Relaxed surfaces of Zr3CTe (Cmcm)

Miller indices refer to the conventional cell with roughly a = 3.6 Å, b = 12.0 Å, c = 9.0 Å. A slab's termination, or an adsorbate's site, needn't be the most stable one. Unless it was free, the lattice is the bulk crystal's, which may come from another functional.

A (010) slab with Te2 beyond the crystal's formula (C4Te6Zr12), relaxed in r2SCAN+rVV10:
22
Lattice="3.5426 0 0 0 8.9059 0 0 0 27" pbc="T T F"
Te 0 6.679 7.644
Te 1.771 2.226 7.746
Zr 1.771 4.86 9.139
Zr 1.771 8.499 9.139
Zr 0 2.226 10.039
C 0 0.008 10.553
C 0 4.445 10.553
Zr 0 6.679 11.071
Zr 1.771 0.437 12.058
Zr 1.771 4.016 12.058
Te 1.771 6.679 13.429
Te 0 2.226 13.571
Zr 0 4.89 14.942
Zr 0 8.469 14.942
Zr 1.771 2.226 15.929
C 1.771 4.461 16.447
C 1.771 8.898 16.447
Zr 1.771 6.679 16.961
Zr 0 0.407 17.861
Zr 0 4.046 17.861
Te 0 6.679 19.254
Te 1.771 2.226 19.356

A (010) slab with Te6Zr6 beyond the crystal's formula (C6Te12Zr24), relaxed in r2SCAN+rVV10:
42
Lattice="3.5426 0 0 0 17.8118 0 0 0 27" pbc="T T F"
Te 0 6.648 7.746
Te 0 15.625 7.728
Te 1.771 2.269 7.803
Te 1.771 11.06 7.777
Zr 1.771 17.486 9.032
Zr 1.771 13.722 9.094
Zr 1.771 4.785 9.198
Zr 1.771 8.466 9.24
Zr 0 11.136 10.076
Zr 0 2.09 10.156
C 0 13.405 10.52
C 0 4.369 10.602
C 0 8.918 10.632
Zr 0 15.689 10.948
Zr 0 6.639 11.134
Zr 1.771 12.979 11.985
Zr 1.771 0.402 12.142
Zr 1.771 4.044 12.116
Zr 1.771 9.392 12.152
Te 1.771 15.492 13.402
Te 0 2.201 13.51
Te 1.771 6.705 13.49
Te 0 11.225 13.598
Zr 0 17.326 14.848
Zr 0 4.862 14.884
Zr 0 8.504 14.858
Zr 0 13.739 15.015
Zr 1.771 2.267 15.866
Zr 1.771 11.028 16.052
C 1.771 4.537 16.398
C 1.771 17.8 16.368
C 1.771 13.313 16.48
Zr 1.771 6.816 16.844
Zr 1.771 15.582 16.924
Zr 0 0.439 17.76
Zr 0 4.121 17.802
Zr 0 12.995 17.906
Zr 0 9.232 17.968
Te 0 6.637 19.197
Te 0 15.658 19.223
Te 1.771 2.258 19.254
Te 1.771 11.093 19.272

A (010) slab with Te4Zr6 beyond the crystal's formula (C2Te6Zr12), relaxed in r2SCAN+rVV10:
20
Lattice="3.5426 0 0 0 8.9059 0 0 0 27" pbc="T T F"
Te 1.771 2.189 7.816
Te 0 6.679 7.825
Zr 1.771 4.781 9.076
Zr 1.771 8.579 9.208
Zr 0 2.317 10.171
C 0 0.024 10.627
Zr 0 6.616 11.053
Zr 1.771 0.369 12.132
Zr 1.771 4.027 12.118
Te 0 2.226 13.522
Te 1.771 6.679 13.478
Zr 0 4.822 14.868
Zr 0 8.48 14.882
Zr 1.771 2.163 15.947
C 1.771 4.477 16.373
Zr 1.771 6.77 16.829
Zr 0 4.126 17.792
Zr 0 0.329 17.924
Te 1.771 2.226 19.175
Te 0 6.641 19.184
